Relaxed crystal structures

Pr2MoB2O9 (P-1), relaxed in HSE06:
{"group": "P-1", "cell": {"a": 5.326, "b": 7.059, "c": 10.689, "alpha": 74.48, "beta": 76.16, "gamma": 72.8}, "sites": [["Pr", "2i", 0.1305, 0.4218, 0.3143], ["Pr", "2i", 0.3433, 0.2939, 0.9536], ["Mo", "2i", 0.458, 0.7892, 0.4188], ["B", "2i", 0.0389, 0.9127, 0.1364], ["B", "2i", 0.2372, 0.7446, 0.8447], ["O", "2i", 0.015, 0.7211, 0.1477], ["O", "2i", 0.0465, 0.6417, 0.8608], ["O", "2i", 0.1879, 0.9522, 0.8151], ["O", "2i", 0.2059, 0.3188, 0.5533], ["O", "2i", 0.2636, 0.9723, 0.0733], ["O", "2i", 0.2557, 0.714, 0.5668], ["O", "2i", 0.3575, 0.0519, 0.3748], ["O", "2i", 0.4173, 0.6721, 0.3001], ["O", "2i", 0.4887, 0.6324, 0.8657]]}

PrBO3 (Pnma), relaxed in HSE06:
{"group": "Pnma", "cell": {"a": 5.826, "b": 5.063, "c": 8.158}, "sites": [["Pr", "4c", 0.7571, 0.25, 0.4153], ["B", "4c", 0.9184, 0.25, 0.7613], ["O", "4c", 0.904, 0.25, 0.928], ["O", "8d", 0.9138, 0.4832, 0.6764]]}

PrBO3 (P21/m), relaxed in HSE06:
{"group": "P2_1/m", "cell": {"a": 4.157, "b": 5.039, "c": 6.35, "beta": 109.73}, "sites": [["Pr", "2e", 0.1595, 0.25, 0.2775], ["B", "2e", 0.251, 0.25, 0.7523], ["O", "2e", 1.0487, 0.25, 0.8834], ["O", "4f", 0.3261, 0.4842, 0.6705]]}

LaPr(BO3)2 (P21/m), relaxed in HSE06:
{"group": "P2_1/m", "cell": {"a": 8.334, "b": 5.06, "c": 6.389, "beta": 109.59}, "sites": [["La", "2e", 0.08, 0.25, 0.2768], ["Pr", "2e", 0.5796, 0.25, 0.2772], ["B", "2e", 0.1276, 0.25, 0.7526], ["B", "2e", 0.6241, 0.25, 0.7521], ["O", "2e", 0.0273, 0.25, 0.8838], ["O", "2e", 0.5254, 0.25, 0.8852], ["O", "4f", 0.1649, 0.4835, 0.6711], ["O", "4f", 0.6614, 0.4831, 0.6699]]}

Pr3Yb3(BO3)5 (P63mc), relaxed in HSE06:
{"group": "P6_3mc", "cell": {"a": 10.606, "c": 6.332}, "sites": [["Yb", "6c", 0.5275, 0.4725, 0.3175], ["Pr", "6c", 0.8457, 0.1543, -0.0061], ["B", "6c", 0.8051, 0.1949, 0.5275], ["B", "2a", 0, 0, 0.8299], ["B", "2b", "1/3", "2/3", 0.4765], ["O", "12d", 0.3665, 0.0704, 0.6308], ["O", "6c", 0.9255, 0.0745, 0.3366], ["O", "6c", 0.4088, 0.5912, 0.4771], ["O", "6c", 0.7768, 0.2232, 0.3292]]}

PrNbO4 (C2/c), relaxed in HSE06:
{"group": "I2/c", "cell": {"a": 5.478, "b": 11.464, "c": 5.22, "beta": 93.14}, "sites": [["Pr", "4e", 0, 0.6282, 0.25], ["Nb", "4e", 0, 0.109, 0.25], ["O", "8f", 0.2416, 0.0344, 0.0638], ["O", "8f", 0.15, 0.2057, 0.4919]]}

Pr2TaNbO8 (C2), relaxed in HSE06:
{"group": "I2", "cell": {"a": 5.531, "b": 11.409, "c": 5.166, "beta": 94.66}, "sites": [["Pr", "2a", 0, 0.63, 0], ["Pr", "2b", 0, 0.3692, 0.5], ["Nb", "2a", 0, 0.1023, 0], ["Ta", "2b", 0, 0.8986, 0.5], ["O", "4c", 0.2332, 0.0314, 0.7952], ["O", "4c", 0.1482, 0.2036, 0.2393], ["O", "4c", 0.7594, 0.9667, 0.7019], ["O", "4c", 0.8518, 0.7947, 0.2605]]}

PrTaO4 (C2/c), relaxed in HSE06:
{"group": "I2/c", "cell": {"a": 5.563, "b": 11.379, "c": 5.143, "beta": 95.51}, "sites": [["Pr", "4e", 0, 0.6322, 0.25], ["Ta", "4e", 0, 0.0981, 0.25], ["O", "8f", 0.2336, 0.0315, 0.0363], ["O", "8f", 0.1479, 0.2042, 0.4881]]}

PrEu2TaO6 (P21/c), relaxed in HSE06:
{"group": "P2_1/n", "cell": {"a": 5.863, "b": 6.033, "c": 8.389, "beta": 89.57}, "sites": [["Eu", "4e", 0.4854, 0.0465, 0.2515], ["Pr", "2a", 0, 0, 0], ["Ta", "2d", 0, 0, 0.5], ["O", "4e", 0.8979, 0.9613, 0.2745], ["O", "4e", 0.228, 0.3148, 0.0503], ["O", "4e", 0.3202, 0.7711, 0.06]]}

PrBO3 (C2/c), relaxed in HSE06:
{"group": "C2/c", "cell": {"a": 11.828, "b": 6.834, "c": 9.875, "beta": 113.21}, "sites": [["Pr", "4c", 0.25, 0.25, 0], ["Pr", "8f", 0.0858, 0.2431, 0.4993], ["B", "4e", 0, 0.8147, 0.25], ["B", "8f", 0.1158, 0.4665, 0.2476], ["O", "4e", 0, 0.3759, 0.25], ["O", "8f", 0.0465, 0.0755, 0.8867], ["O", "8f", 0.1025, 0.3139, 0.7476], ["O", "8f", 0.1247, 0.4115, 0.1109], ["O", "8f", 0.2161, 0.4129, 0.385]]}

PrBO3 (P-1), relaxed in HSE06:
{"group": "P-1", "cell": {"a": 6.404, "b": 6.597, "c": 6.601, "alpha": 94.06, "beta": 104.96, "gamma": 106.57}, "sites": [["Pr", "2i", 0.0454, 0.261, 0.3292], ["Pr", "2i", 0.4427, 0.8064, 0.2206], ["B", "2i", 0.0138, 0.2424, 0.7764], ["B", "2i", 0.4801, 0.2677, 0.2669], ["O", "2i", 0.048, 0.7778, 0.0429], ["O", "2i", 0.0903, 0.6446, 0.3654], ["O", "2i", 0.1478, 0.138, 0.7102], ["O", "2i", 0.3768, 0.1283, 0.387], ["O", "2i", 0.3829, 0.8003, 0.8338], ["O", "2i", 0.4224, 0.4486, 0.247]]}
